Relaxed surfaces of Ta5W4B2 (P4/mbm)

Miller indices refer to the conventional cell with roughly a = 6.3 Å, c = 16.4 Å. A slab's termination, or an adsorbate's site, needn't be the most stable one. Unless it was free, the lattice is the bulk crystal's, which may come from another functional.

A (102) slab (24 B, 60 Ta and 48 W atoms), relaxed in r2SCAN:
132
Lattice="6.2863 0 0 0 20.7999 0 0 0 30.4104" pbc="T T F"
B 3.848 8.392 7.883
W 6.272 3.507 8.211
Ta 4.322 6.147 8.204
W 6.161 8.174 8.284
Ta 2.219 9.953 8.44
Ta 4.744 1.43 8.538
W 3.104 3.729 8.525
Ta 1.621 1.365 8.571
B 2.477 7.68 8.689
Ta 1.084 5.728 8.803
W 0.015 19.924 8.803
W 3.164 19.923 8.797
Ta 1.601 17.628 9.076
Ta 4.74 17.634 9.06
W 3.161 15.321 9.4
W 0.114 15.373 9.384
Ta 4.856 13.159 9.659
B 3.787 11.1 9.782
Ta 1.742 12.82 9.838
B 5.605 6.671 10.106
Ta 4.31 8.738 10.144
W 6.257 10.687 10.072
Ta 5.088 4.206 10.482
W 3.147 6.247 10.602
W 3.171 1.591 10.716
Ta 1.136 8.232 10.734
B 2.49 10.26 10.68
W 0.026 1.743 10.833
Ta 1.918 3.844 11.026
Ta 4.7 20.228 11.005
B 0.642 5.848 11.135
Ta 1.552 20.193 11.05
W 0.013 17.933 11.285
W 3.162 17.922 11.289
Ta 1.595 15.642 11.616
Ta 4.751 15.67 11.594
W 6.275 13.351 11.938
W 3.114 13.43 11.975
B 5.653 9.205 12.121
Ta 4.474 11.188 12.169
B 3.817 4.749 12.476
Ta 5.152 6.837 12.491
Ta 1.295 10.911 12.504
W 3.143 8.796 12.624
Ta 4.41 2.3 12.912
W 0.002 4.348 12.993
B 0.658 8.401 13.125
Ta 2.016 6.306 13.157
W 0.005 20.45 13.212
W 3.146 20.599 13.323
Ta 1.269 1.933 13.387
B 2.501 3.934 13.5
Ta 1.606 18.244 13.596
Ta 4.747 18.285 13.558
W 3.136 15.999 13.89
W 6.277 16.002 13.895
Ta 1.533 13.724 14.244
Ta 4.665 13.764 14.211
B 3.798 7.286 14.525
Ta 4.995 9.286 14.619
W 3.129 11.431 14.559
W 6.269 11.573 14.642
B 5.631 2.827 14.864
Ta 4.279 4.917 14.875
W 0.004 6.878 15.033
Ta 1.865 8.948 15.047
Ta 5.008 0.354 15.363
W 3.148 2.423 15.378
Ta 1.136 4.385 15.536
B 2.488 6.474 15.547
Ta 1.852 0.016 15.791
W 3.126 18.529 15.769
B 0.655 2.016 15.885
W 6.272 18.671 15.851
Ta 1.522 16.338 16.199
Ta 4.676 16.377 16.167
W 3.134 14.1 16.515
W 6.279 14.103 16.52
Ta 4.749 11.857 16.814
B 5.644 5.368 16.91
Ta 1.604 11.817 16.852
Ta 4.412 7.369 17.023
W 0.003 9.503 17.087
W 3.148 9.652 17.199
B 3.801 0.9 17.286
Ta 5.16 2.996 17.253
W 3.145 4.954 17.417
Ta 1.266 7.002 17.498
W 0 0.506 17.786
Ta 2.009 2.465 17.919
B 0.674 4.553 17.934
Ta 4.438 19.19 17.906
Ta 1.331 18.913 18.241
B 2.51 0.097 18.29
W 6.257 16.671 18.435
W 3.132 16.75 18.472
Ta 1.608 14.432 18.816
Ta 4.738 14.46 18.794
W 0.019 12.179 19.121
W 3.156 12.169 19.125
B 3.785 3.453 19.275
Ta 5.061 5.457 19.385
Ta 1.557 9.873 19.405
Ta 4.695 9.909 19.36
W 3.169 7.559 19.578
Ta 4.279 1.07 19.676
W 0.028 7.711 19.694
B 5.633 19.842 19.731
W 0.004 3.055 19.808
Ta 1.945 5.096 19.929
Ta 1.167 0.563 20.266
B 2.462 2.631 20.304
W 3.114 19.415 20.338
Ta 4.885 17.282 20.573
B 0.643 19.002 20.628
Ta 1.713 16.943 20.751
W 3.257 14.729 21.027
W 0.018 14.781 21.011
Ta 4.744 12.474 21.335
Ta 1.597 12.468 21.35
Ta 4.227 3.574 21.608
W 0.021 10.178 21.614
W 3.158 10.178 21.607
B 5.621 1.621 21.721
Ta 4.764 7.936 21.84
W 6.247 5.572 21.885
Ta 1.601 7.872 21.872
Ta 5.362 20.148 21.971
W 3.017 1.128 22.126
Ta 1.179 3.155 22.206
W 3.129 5.795 22.199
B 0.705 0.91 22.527

A (001) slab (8 B, 20 Ta and 16 W atoms), relaxed in r2SCAN with the first 18 atoms held:
44
Lattice="6.2863 0 0 0 6.2863 0 0 0 29.7851" pbc="T T F"
Ta 1.602 1.541 12.487
Ta 4.745 1.602 12.487
Ta 1.541 4.684 12.487
Ta 4.684 4.745 12.487
W 3.143 0 14.022
W 0 3.143 14.022
W 0 0 14.21
W 3.143 3.143 14.21
Ta 1.857 1.286 15.895
Ta 5 1.857 15.895
Ta 1.286 4.429 15.895
Ta 4.429 5 15.895
W 0 0 17.516
B 3.8 0.657 17.507
B 0.657 2.486 17.507
W 3.143 3.143 17.516
B 5.63 3.8 17.507
B 2.486 5.63 17.507
W 0 0 7.607
W 3.143 0 7.632
W 0 3.143 7.632
W 3.143 3.143 7.607
Ta 1.574 1.569 9.153
Ta 4.717 1.574 9.153
Ta 1.569 4.712 9.153
Ta 4.712 4.717 9.153
W 0 0 10.805
W 3.143 0 10.805
W 0 3.143 10.805
W 3.143 3.143 10.805
Ta 2.023 1.12 19.109
Ta 5.166 2.023 19.109
Ta 1.12 4.263 19.109
Ta 4.263 5.166 19.109
W 0 0 20.742
B 3.835 0.691 20.746
B 0.691 2.452 20.746
W 3.143 3.143 20.742
B 5.595 3.835 20.746
B 2.452 5.595 20.746
Ta 2.034 1.109 22.223
Ta 5.177 2.034 22.223
Ta 1.109 4.252 22.223
Ta 4.252 5.177 22.223

A (103) slab (24 B, 60 Ta and 48 W atoms), relaxed in r2SCAN with the first 49 atoms held:
132
Lattice="6.2863 0 0 0 25.1042 0 0 0 27.2526" pbc="T T F"
B 0.657 13.866 11.394
W 0 18.897 11.363
W 3.143 19.021 11.504
Ta 1.602 21.191 11.64
Ta 4.745 21.238 11.599
W 0 23.489 11.827
W 3.143 23.489 11.827
Ta 4.684 0.683 12.015
Ta 1.541 0.636 12.055
W 3.143 2.853 12.151
W 0 2.977 12.292
Ta 5 5.484 12.332
B 5.63 8.008 12.26
Ta 4.277 10.085 12.576
B 3.8 12.492 12.602
Ta 1.857 5.055 12.709
W 3.143 7.52 12.701
W 0 11.993 13.029
Ta 5 14.457 13.02
B 0.657 7.021 13.127
Ta 1.134 9.428 13.154
Ta 1.857 14.028 13.397
W 3.143 16.536 13.437
B 2.486 11.505 13.469
W 0 16.66 13.579
Ta 1.541 18.83 13.715
Ta 4.684 18.877 13.674
W 0 21.128 13.902
W 3.143 21.128 13.902
Ta 1.602 23.379 14.13
Ta 4.745 23.426 14.089
W 0 0.492 14.225
B 3.8 5.646 14.335
W 3.143 0.616 14.366
Ta 4.429 3.123 14.406
Ta 5.152 7.724 14.65
B 5.63 10.131 14.677
Ta 1.286 2.694 14.783
W 0 5.159 14.775
W 3.143 9.631 15.103
Ta 4.429 12.096 15.095
B 2.486 4.66 15.202
Ta 2.009 7.066 15.228
B 0.657 9.144 15.544
Ta 1.286 11.667 15.472
W 0 14.175 15.512
W 3.143 14.299 15.653
Ta 4.745 16.515 15.749
Ta 1.602 16.469 15.789
Ta 1.575 1.073 7.622
Ta 4.707 1.144 7.577
W 0.004 3.238 7.69
W 3.131 3.24 7.685
Ta 4.703 5.533 7.841
W 3.179 7.615 7.832
Ta 1.522 5.482 7.871
W 0.051 7.766 8.183
Ta 5.079 10.205 8.252
B 5.533 12.621 8.275
W 3.197 12.164 8.633
Ta 4.351 14.673 8.627
B 3.809 17.095 8.693
Ta 2.039 9.689 8.786
B 0.629 11.677 8.883
W 6.155 16.671 8.991
Ta 1.032 14.048 9.088
B 2.433 16.127 9.135
Ta 4.835 19.135 9.138
Ta 1.879 18.608 9.259
W 0.131 21.332 9.346
W 3.162 21.302 9.369
Ta 1.591 23.556 9.531
Ta 4.726 23.554 9.493
W 3.15 0.802 9.709
W 6.279 0.79 9.703
Ta 4.741 3.116 9.939
Ta 1.603 3.069 9.984
W 6.256 5.275 10.042
W 3.122 5.399 10.163
Ta 4.363 7.861 10.205
B 3.839 10.352 10.224
Ta 1.264 7.427 10.648
W 6.281 9.863 10.628
Ta 5.148 12.392 10.597
B 5.622 14.802 10.59
W 3.131 14.325 10.965
B 2.509 9.365 11.101
Ta 2.003 11.785 11.091
Ta 4.467 16.775 11.097
Ta 1.317 16.402 11.303
W 3.131 18.748 16.012
W 6.278 18.746 16.014
Ta 1.526 20.98 16.226
Ta 4.693 21.027 16.218
W 3.165 23.245 16.349
B 5.639 3.348 16.397
W 6.276 23.356 16.429
Ta 4.974 0.775 16.501
Ta 1.818 0.393 16.705
Ta 4.286 5.399 16.723
B 3.812 7.823 16.698
W 3.156 2.848 16.841
Ta 5.16 9.804 16.984
B 0.66 2.375 17.212
Ta 1.138 4.783 17.215
W 6.284 7.315 17.178
B 2.453 6.83 17.585
Ta 2.045 9.254 17.597
W 3.186 11.787 17.575
Ta 4.686 14.108 17.823
Ta 1.551 14.104 17.904
W 0.097 11.887 18.015
W 6.261 16.342 18.047
W 3.141 16.334 18.05
Ta 1.557 18.571 18.283
Ta 4.695 18.592 18.261
W 6.175 20.832 18.449
W 3.116 20.884 18.441
Ta 4.422 23.684 18.55
Ta 1.462 23.108 18.633
B 3.861 1.052 18.679
Ta 5.247 3.136 18.712
W 0.141 0.504 18.81
B 5.63 5.534 18.947
Ta 4.203 7.586 18.997
B 2.486 0.067 19.107
Ta 1.935 2.499 19.173
W 3.073 5.053 19.174
W 6.203 9.513 19.401
B 0.73 4.562 19.528
Ta 1.205 6.916 19.534
W 3.969 10.439 19.512

A (110) slab (24 B, 60 Ta and 48 W atoms), relaxed in r2SCAN with the first 44 atoms held:
132
Lattice="8.8901 0 0 0 16.57 0 0 0 27.5605" pbc="T T F"
Ta 6.668 0 11.895
Ta 6.668 3.22 12.11
Ta 6.668 13.35 12.11
W 0 1.599 12.514
W 4.445 1.599 12.514
W 0 4.905 12.514
W 4.445 4.905 12.514
Ta 6.668 6.628 12.471
W 0 8.285 12.514
W 4.445 8.285 12.514
Ta 6.668 9.942 12.471
W 0 11.665 12.514
W 4.445 11.665 12.514
W 0 14.971 12.514
W 4.445 14.971 12.514
Ta 2.223 6.628 12.558
Ta 2.223 9.942 12.558
Ta 2.223 3.22 12.918
Ta 2.223 13.35 12.918
Ta 2.223 0 13.133
B 6.668 1.608 13.808
B 6.668 14.962 13.808
Ta 5.064 0 14.737
Ta 8.271 0 14.737
B 1.294 1.608 14.737
B 3.151 1.608 14.737
Ta 4.849 3.22 14.737
Ta 8.486 3.22 14.737
W 2.223 5.093 14.737
W 6.668 5.093 14.737
Ta 4.489 6.628 14.737
Ta 8.847 6.628 14.737
W 2.223 8.285 14.737
W 6.668 8.285 14.737
Ta 4.489 9.942 14.737
Ta 8.847 9.942 14.737
W 2.223 11.477 14.737
W 6.668 11.477 14.737
Ta 4.849 13.35 14.737
Ta 8.486 13.35 14.737
B 1.294 14.962 14.737
B 3.151 14.962 14.737
B 6.668 1.608 15.665
B 6.668 14.962 15.665
Ta 2.223 0 7.753
Ta 2.223 3.413 7.864
Ta 2.223 6.629 7.916
Ta 2.223 9.941 7.916
Ta 2.223 13.157 7.864
Ta 6.668 6.645 8.004
W 0.011 8.285 8
W 4.434 8.285 8
Ta 6.668 9.925 8.004
W 0.019 4.945 8.103
W 4.426 4.945 8.103
W 0.019 11.625 8.103
W 4.426 11.625 8.103
W 0.117 1.63 8.194
W 4.329 1.63 8.194
W 0.117 14.94 8.194
W 4.329 14.94 8.194
Ta 6.668 3.079 8.696
Ta 6.668 13.491 8.696
Ta 6.668 0 8.843
B 2.223 1.652 9.454
B 2.223 14.918 9.454
W 6.668 5.127 10.206
Ta 0.045 6.652 10.229
Ta 4.4 6.652 10.229
W 2.223 8.285 10.203
W 6.668 8.285 10.186
Ta 0.045 9.918 10.229
Ta 4.4 9.918 10.229
W 6.668 11.443 10.206
Ta 0.633 0 10.342
Ta 3.812 0 10.342
B 5.719 1.587 10.344
B 7.616 1.587 10.344
Ta 0.398 3.234 10.327
Ta 4.047 3.234 10.327
W 2.223 5.128 10.257
W 2.223 11.442 10.257
Ta 0.398 13.336 10.327
Ta 4.047 13.336 10.327
B 5.719 14.983 10.344
B 7.616 14.983 10.344
B 2.223 1.611 11.274
B 2.223 14.959 11.274
Ta 2.223 0 16.269
Ta 2.223 3.234 16.521
Ta 2.223 13.336 16.521
W 0.02 1.605 16.894
W 4.425 1.605 16.894
W 0.02 14.965 16.894
W 4.425 14.965 16.894
W 0.035 4.92 17.027
W 4.41 4.92 17.027
Ta 2.223 6.645 16.96
W 4.451 8.285 17.031
W 8.885 8.285 17.031
Ta 2.223 9.925 16.96
W 0.035 11.65 17.027
W 4.41 11.65 17.027
Ta 6.668 6.618 17.079
Ta 6.668 9.952 17.079
Ta 6.668 3.278 17.337
Ta 6.668 13.292 17.337
Ta 6.668 0 17.625
B 2.223 1.547 18.063
B 2.223 15.023 18.063
B 5.747 1.703 18.906
B 7.589 1.703 18.906
B 5.747 14.867 18.906
B 7.589 14.867 18.906
Ta 0.655 0 19.065
Ta 3.791 0 19.065
Ta 0.582 3.09 19.108
Ta 3.863 3.09 19.108
Ta 0.582 13.48 19.108
Ta 3.863 13.48 19.108
W 6.668 5.105 19.236
W 2.223 5.183 19.201
W 2.223 8.285 19.211
W 6.668 8.285 19.236
W 2.223 11.387 19.201
W 6.668 11.465 19.236
Ta 0.032 6.659 19.254
Ta 4.413 6.659 19.254
Ta 0.032 9.911 19.254
Ta 4.413 9.911 19.254
B 2.223 1.602 19.798
B 2.223 14.968 19.798

A (101) slab (16 B, 40 Ta and 32 W atoms), relaxed in r2SCAN:
88
Lattice="6.2863 0 0 0 17.7224 0 0 0 28.4055" pbc="T T F"
Ta 2.133 10.709 7.909
W 2.933 8.392 8.012
W 6.279 8.713 8.171
Ta 4.658 6.563 8.822
Ta 1.463 6.483 8.89
B 3.826 11.865 8.891
Ta 2.201 13.52 9.063
W 0.064 11.717 9.325
W 3.098 4.458 9.731
W 6.222 4.453 9.721
Ta 4.399 9.757 9.831
B 3.814 14.899 10.016
Ta 2.112 16.423 9.962
B 2.52 11.466 10.088
W 0.068 14.728 10.435
Ta 1.251 9.542 10.459
Ta 1.502 2.372 10.583
Ta 4.674 2.398 10.551
W 6.236 7.338 10.883
W 3.112 7.514 10.963
Ta 4.368 12.819 10.965
B 2.523 14.424 11.169
W 6.249 0.171 11.453
W 3.028 0.397 11.576
B 5.652 10.83 11.58
Ta 1.559 5.362 11.845
Ta 4.692 5.384 11.79
Ta 1.142 12.525 11.754
Ta 4.423 15.865 12.105
W 3.167 10.606 12.215
W 3.083 3.303 12.685
W 6.227 3.283 12.673
B 5.658 13.923 12.728
Ta 1.287 15.646 12.694
Ta 5.018 8.645 12.77
B 0.669 10.373 12.815
Ta 1.874 8.434 13.338
W 3.161 13.667 13.352
Ta 1.491 1.219 13.615
Ta 4.645 1.218 13.556
Ta 5.184 11.746 13.795
W 3.114 6.214 13.877
W 6.261 6.406 13.919
B 0.673 13.44 13.955
B 3.816 9.74 14.451
W 3.117 16.775 14.487
W 6.257 16.967 14.528
Ta 2.041 11.435 14.611
Ta 1.502 4.24 14.849
Ta 4.635 4.24 14.79
W 0.018 9.514 15.054
Ta 5.017 14.747 15.067
B 3.812 12.808 15.59
Ta 1.875 14.536 15.635
W 3.083 2.175 15.732
W 6.226 2.155 15.721
Ta 4.43 7.535 15.712
B 2.515 9.258 15.678
W 0.024 12.575 16.19
Ta 1.28 7.315 16.301
Ta 1.549 0.075 16.616
Ta 4.702 0.096 16.561
Ta 4.285 10.655 16.651
W 6.171 5.061 16.829
B 2.509 12.351 16.825
W 3.106 5.287 16.953
B 5.666 8.757 17.236
Ta 1.225 10.362 17.44
W 6.255 15.667 17.443
W 3.093 15.843 17.522
Ta 4.645 3.086 17.823
Ta 1.531 3.06 17.855
Ta 4.394 13.639 17.947
W 3.211 8.453 17.97
B 5.663 11.715 18.318
Ta 5.255 6.758 18.444
B 0.671 8.282 18.39
Ta 1.256 13.424 18.575
W 3.079 1.005 18.684
W 6.241 1 18.675
W 3.207 11.464 19.08
Ta 5.344 9.661 19.342
B 0.683 11.316 19.514
Ta 4.606 16.698 19.515
Ta 1.515 16.617 19.584
W 3.136 14.468 20.234
W 6.076 14.789 20.393
Ta 5.276 12.472 20.496

A (111) slab (24 B, 60 Ta and 48 W atoms), relaxed in r2SCAN with the first 54 atoms held:
132
Lattice="8.8901 0 0 4.4451 17.1559 0 0 0 28.2854" pbc="T T F"
Ta 2.223 0.702 11.743
W 4.445 2.434 11.79
W 8.89 2.434 11.79
Ta 4.041 11.167 11.831
Ta 9.294 11.167 11.831
Ta 6.668 4.109 12.194
B 5.739 12.723 12.249
B 7.596 12.723 12.249
B 11.113 16.071 12.185
Ta 2.223 4.087 12.278
W 4.445 5.699 12.666
W 8.89 5.699 12.666
Ta 3.826 14.277 12.666
Ta 9.509 14.277 12.666
Ta 2.223 7.288 13.137
Ta 6.668 7.311 13.053
B 11.113 12.483 13.146
B 5.739 15.83 13.082
B 7.596 15.83 13.082
Ta 4.849 0.231 13.5
Ta 8.486 0.231 13.5
W 4.445 8.963 13.541
W 8.89 8.963 13.541
Ta 6.668 10.695 13.588
W 2.223 2.04 13.985
W 6.668 2.04 13.985
B 11.113 15.589 13.979
Ta 6.668 13.861 14.214
Ta 4.489 3.522 14.383
Ta 8.847 3.522 14.383
Ta 11.113 10.486 14.368
W 4.445 12.156 14.398
W 8.89 12.156 14.398
W 2.223 5.123 14.812
W 6.668 5.123 14.812
Ta 4.489 6.724 15.242
Ta 8.847 6.724 15.242
W 4.445 15.245 15.227
W 8.89 15.245 15.227
Ta 6.668 16.915 15.257
Ta 11.113 13.54 15.41
W 2.223 8.206 15.639
W 6.668 8.206 15.639
B 6.668 11.812 15.645
Ta 11.113 16.706 16.037
W 4.445 1.282 16.083
W 8.89 1.282 16.083
Ta 4.849 10.015 16.125
Ta 8.486 10.015 16.125
Ta 2.223 2.957 16.487
B 3.151 11.571 16.542
B 10.184 11.571 16.542
B 6.668 14.919 16.479
Ta 6.668 2.935 16.572
Ta 6.668 1.371 7.801
W 4.531 3.751 7.791
W 8.805 3.751 7.791
Ta 2.223 5.451 7.899
Ta 6.668 5.491 7.907
B 6.668 17.063 8.157
W 4.434 6.938 8.341
W 8.901 6.938 8.341
Ta 5.183 15.415 8.576
Ta 8.152 15.415 8.576
Ta 2.223 8.569 8.675
Ta 6.668 8.564 8.776
B 10.207 16.817 9.02
B 12.018 16.817 9.02
B 6.668 13.703 9.073
Ta 0.471 1.229 9.155
Ta 3.974 1.229 9.155
W 4.411 10.119 9.252
W 8.924 10.119 9.252
W 6.668 3.243 9.449
Ta 11.113 11.673 9.356
W 2.223 3.237 9.572
B 6.668 16.661 9.857
Ta 11.113 14.89 10.039
Ta 4.409 4.753 10.107
Ta 8.926 4.753 10.107
W 4.451 13.232 10.097
W 8.884 13.232 10.097
Ta 6.668 11.663 10.197
W 6.668 6.327 10.446
W 2.223 6.334 10.457
Ta 6.668 0.93 10.936
Ta 4.403 7.897 10.902
Ta 8.932 7.897 10.902
W 4.445 16.353 10.977
W 8.89 16.353 10.977
Ta 6.668 14.678 11.229
W 6.668 9.341 11.309
W 11.113 9.356 11.318
B 11.113 12.896 11.357
W 4.461 4.553 17.024
W 8.874 4.553 17.024
Ta 5.064 13.141 16.953
Ta 8.272 13.141 16.953
B 10.154 14.695 17.284
B 12.072 14.695 17.284
Ta 2.223 6.121 17.387
B 6.668 11.371 17.38
Ta 6.668 6.142 17.527
Ta 11.113 9.554 17.758
Ta 4.913 16.248 17.777
Ta 8.423 16.248 17.777
W 4.4 7.769 17.867
W 8.935 7.769 17.867
W 2.223 1.038 18.32
W 6.668 1.033 18.307
Ta 6.668 9.231 18.324
Ta 11.113 12.717 18.382
B 6.668 14.473 18.367
W 4.431 10.991 18.708
W 8.905 10.991 18.708
Ta 4.396 2.472 18.776
Ta 8.939 2.472 18.776
W 2.223 4.003 19.119
Ta 11.113 15.686 19.125
W 6.668 3.955 19.172
W 4.471 14.047 19.317
W 8.864 14.047 19.317
Ta 6.668 12.234 19.513
Ta 4.501 5.6 19.644
Ta 8.834 5.6 19.644
B 11.113 10.633 19.706
W 2.223 6.937 19.888
W 6.668 7.587 20.182
Ta 3.899 8.869 20.289
Ta 9.437 8.869 20.289
B 5.844 10.031 20.392
B 7.491 10.031 20.392

A (112) slab (24 B, 60 Ta and 48 W atoms), relaxed in r2SCAN:
132
Lattice="8.8901 0 0 0 18.8043 0 0 0 26.6508" pbc="T T F"
W 8.854 5.41 7.638
W 6.56 1.366 8.039
Ta 8.266 10.784 8.143
B 6.664 12.371 8.11
W 2.301 1.087 8.158
Ta 2.198 6.913 8.162
Ta 6.671 6.974 8.227
Ta 5.068 10.774 8.151
Ta 2.224 14.156 8.302
Ta 4.392 2.832 8.549
W 0.024 15.954 8.464
W 4.455 15.977 8.49
Ta 0.033 2.74 8.557
B 1.319 12.001 8.809
B 3.127 11.992 8.807
Ta 6.694 17.655 8.974
W 8.875 8.236 9.061
W 4.442 8.275 9.075
W 2.156 4.181 9.216
W 6.74 4.206 9.185
Ta 2.213 9.841 9.422
B 6.659 15.36 9.383
Ta 2.218 17.124 9.393
Ta 5.049 13.511 9.468
Ta 8.282 13.513 9.465
W 4.43 0.201 9.633
W 0.027 0.202 9.661
B 6.666 11.636 9.704
Ta 4.407 5.594 9.924
Ta 0.029 5.655 10.143
Ta 6.674 9.443 10.345
B 1.279 14.912 10.261
B 3.166 14.909 10.262
Ta 6.655 1.714 10.539
Ta 2.236 1.657 10.605
W 0.011 11.061 10.662
W 4.436 11.061 10.668
W 2.254 6.938 10.787
W 6.625 6.93 10.811
Ta 2.221 12.755 10.924
Ta 4.8 16.385 11.03
Ta 8.533 16.385 11.018
B 6.666 14.497 11.058
W 4.45 3.132 11.256
W 8.889 3.115 11.289
B 2.222 10.432 11.733
Ta 0.457 8.603 11.797
Ta 4.03 8.598 11.778
W 2.233 18.05 11.845
W 6.667 18.051 11.826
Ta 6.655 4.572 12.05
Ta 6.672 12.215 11.973
Ta 2.234 4.531 12.108
W 0 13.908 12.173
W 4.45 13.904 12.175
Ta 8.85 0.605 12.549
Ta 4.489 0.613 12.555
B 5.725 10.025 12.572
B 7.624 10.02 12.57
Ta 2.231 15.543 12.561
W 0.002 6.058 12.899
W 4.44 6.051 12.862
W 2.232 2.047 13.325
W 6.663 2.047 13.325
Ta 6.663 7.742 13.332
Ta 0.639 11.449 13.325
Ta 3.811 11.449 13.325
B 2.227 13.322 13.3
Ta 6.663 15.156 13.319
B 2.227 9.576 13.351
W 0.002 16.84 13.752
W 4.44 16.847 13.789
Ta 4.489 3.48 14.096
Ta 8.85 3.488 14.101
Ta 2.231 7.355 14.09
B 5.725 12.873 14.079
B 7.624 12.878 14.081
W 0 8.99 14.478
W 4.45 8.994 14.476
Ta 2.234 18.367 14.542
Ta 6.655 18.326 14.601
Ta 6.672 10.683 14.678
W 2.233 4.848 14.806
W 6.667 4.847 14.825
B 2.222 12.466 14.918
Ta 0.457 14.295 14.854
Ta 4.03 14.3 14.873
W 4.45 0.962 15.395
W 8.889 0.978 15.361
Ta 4.8 6.512 15.621
Ta 8.533 6.513 15.632
B 6.666 8.401 15.593
Ta 2.221 10.143 15.727
W 6.625 15.968 15.84
W 2.254 15.96 15.864
Ta 2.236 2.436 16.046
W 0.011 11.837 15.988
W 4.436 11.837 15.983
Ta 6.655 2.38 16.111
Ta 6.674 13.455 16.306
B 1.279 7.986 16.39
B 3.166 7.989 16.389
Ta 0.029 17.243 16.507
Ta 4.407 17.304 16.726
B 6.666 11.262 16.947
W 0.027 3.891 16.989
W 4.43 3.893 17.017
Ta 5.049 9.387 17.183
Ta 8.282 9.385 17.186
Ta 2.213 13.057 17.229
Ta 2.218 5.774 17.257
B 6.659 7.538 17.268
W 2.156 18.717 17.435
W 6.74 18.692 17.466
W 4.442 14.623 17.576
W 8.875 14.662 17.59
Ta 6.694 5.243 17.677
B 1.319 10.897 17.842
B 3.127 10.906 17.844
Ta 4.392 1.262 18.102
Ta 0.033 1.354 18.094
W 0.024 6.944 18.186
W 4.455 6.921 18.161
Ta 2.224 8.742 18.349
Ta 6.671 15.924 18.424
W 2.301 3.006 18.493
B 6.664 10.527 18.541
Ta 5.068 12.124 18.5
Ta 8.266 12.114 18.508
Ta 2.198 15.984 18.489
W 6.56 2.728 18.612
W 8.854 17.488 19.013

A (113) slab (24 B, 60 Ta and 48 W atoms), relaxed in r2SCAN with the first 48 atoms held:
132
Lattice="8.8901 0 0 4.4451 21.2695 0 0 0 25.2888" pbc="T T F"
W 2.223 5.061 10.913
W 6.668 5.061 10.913
B 11.113 13.632 10.913
B 6.668 17.76 10.913
Ta 4.849 19.598 11.2
Ta 8.486 19.598 11.2
W 4.445 9.088 11.301
W 8.89 9.088 11.301
Ta 6.668 15.308 11.395
Ta 6.668 2.349 11.639
Ta 2.223 2.404 11.571
B 5.739 13.049 11.636
B 7.596 13.049 11.636
W 4.445 16.942 11.916
W 8.89 16.942 11.916
Ta 4.489 6.352 11.952
Ta 8.847 6.352 11.952
Ta 6.668 10.653 12.042
B 11.113 12.467 12.36
W 6.668 21.057 12.375
W 11.113 21.057 12.375
W 4.445 3.668 12.644
W 8.89 3.668 12.644
Ta 3.826 14.302 12.644
Ta 9.509 14.302 12.644
Ta 11.113 18.457 12.617
Ta 2.223 10.147 12.672
W 2.223 7.548 12.914
W 6.668 7.548 12.914
B 11.113 16.138 12.929
Ta 6.668 17.951 13.246
Ta 4.402 0.983 13.337
Ta 8.934 0.983 13.337
W 4.445 11.663 13.373
W 8.89 11.663 13.373
Ta 2.223 4.986 13.65
Ta 6.668 4.931 13.717
B 5.739 15.555 13.653
B 7.596 15.555 13.653
Ta 6.668 13.297 13.894
W 4.445 19.517 13.988
W 8.89 19.517 13.988
Ta 4.849 9.007 14.088
Ta 8.486 9.007 14.088
W 2.223 2.274 14.376
W 6.668 2.274 14.376
B 6.668 10.845 14.375
B 11.113 14.973 14.376
B 11.113 20.298 7.587
W 2.223 8.009 7.71
Ta 5.056 0.837 7.865
Ta 8.279 0.837 7.865
W 4.338 11.781 8.106
W 8.997 11.781 8.106
Ta 11.113 17.913 8.195
Ta 2.223 5.212 8.285
Ta 6.668 5.264 8.314
B 10.253 15.717 8.385
B 11.972 15.717 8.385
Ta 4.567 9.097 8.464
Ta 8.769 9.097 8.464
Ta 11.113 13.501 8.612
W 4.436 19.664 8.552
W 8.899 19.664 8.551
W 2.222 2.572 8.792
W 2.223 10.412 8.903
W 6.668 2.468 9.003
B 6.668 15.19 9.102
W 4.416 6.516 9.185
W 8.92 6.516 9.185
Ta 4.994 17.007 9.233
Ta 8.341 17.007 9.233
W 6.668 10.337 9.344
Ta 6.668 21.24 9.3
Ta 6.668 12.886 9.446
B 6.668 18.845 9.389
Ta 4.45 3.794 9.807
Ta 8.885 3.795 9.807
W 4.448 14.424 9.846
W 8.887 14.424 9.846
Ta 11.113 20.625 9.86
Ta 6.668 7.751 10.163
Ta 2.223 7.793 10.255
B 10.178 18.263 10.268
B 12.048 18.263 10.268
W 4.46 1.027 10.495
W 8.875 1.027 10.495
Ta 3.968 11.793 10.632
Ta 9.367 11.793 10.632
Ta 11.113 16.037 10.568
W 4.431 6.303 14.736
W 8.904 6.303 14.736
Ta 11.113 12.569 14.729
Ta 4.001 16.798 14.652
Ta 9.334 16.798 14.652
B 3.157 10.328 15.029
B 10.179 10.328 15.029
Ta 6.668 20.788 15.053
Ta 11.113 20.905 15.102
Ta 4.462 3.557 15.491
Ta 8.873 3.557 15.49
Ta 2.222 7.874 15.491
W 4.437 14.167 15.455
W 8.898 14.167 15.455
Ta 6.668 15.69 15.811
B 6.668 9.761 15.937
Ta 6.667 7.368 15.961
W 11.113 18.194 15.986
W 4.404 0.833 16.095
W 8.931 0.833 16.095
Ta 4.989 11.584 16.069
Ta 8.346 11.584 16.069
B 6.668 13.397 16.18
W 2.222 4.863 16.316
W 6.668 18.261 16.315
W 6.668 4.781 16.508
W 4.423 8.9 16.735
W 8.912 8.9 16.735
Ta 11.113 15.144 16.672
Ta 4.291 19.519 16.798
Ta 9.045 19.52 16.798
B 3.088 12.899 16.915
B 10.247 12.899 16.915
Ta 2.222 2.081 17.031
Ta 6.667 2.104 16.983
Ta 11.113 10.717 17.094
W 4.524 16.807 17.16
W 8.812 16.807 17.16
Ta 4.148 6.272 17.31
Ta 9.187 6.272 17.31
B 2.223 8.417 17.647
W 6.668 20.595 17.588
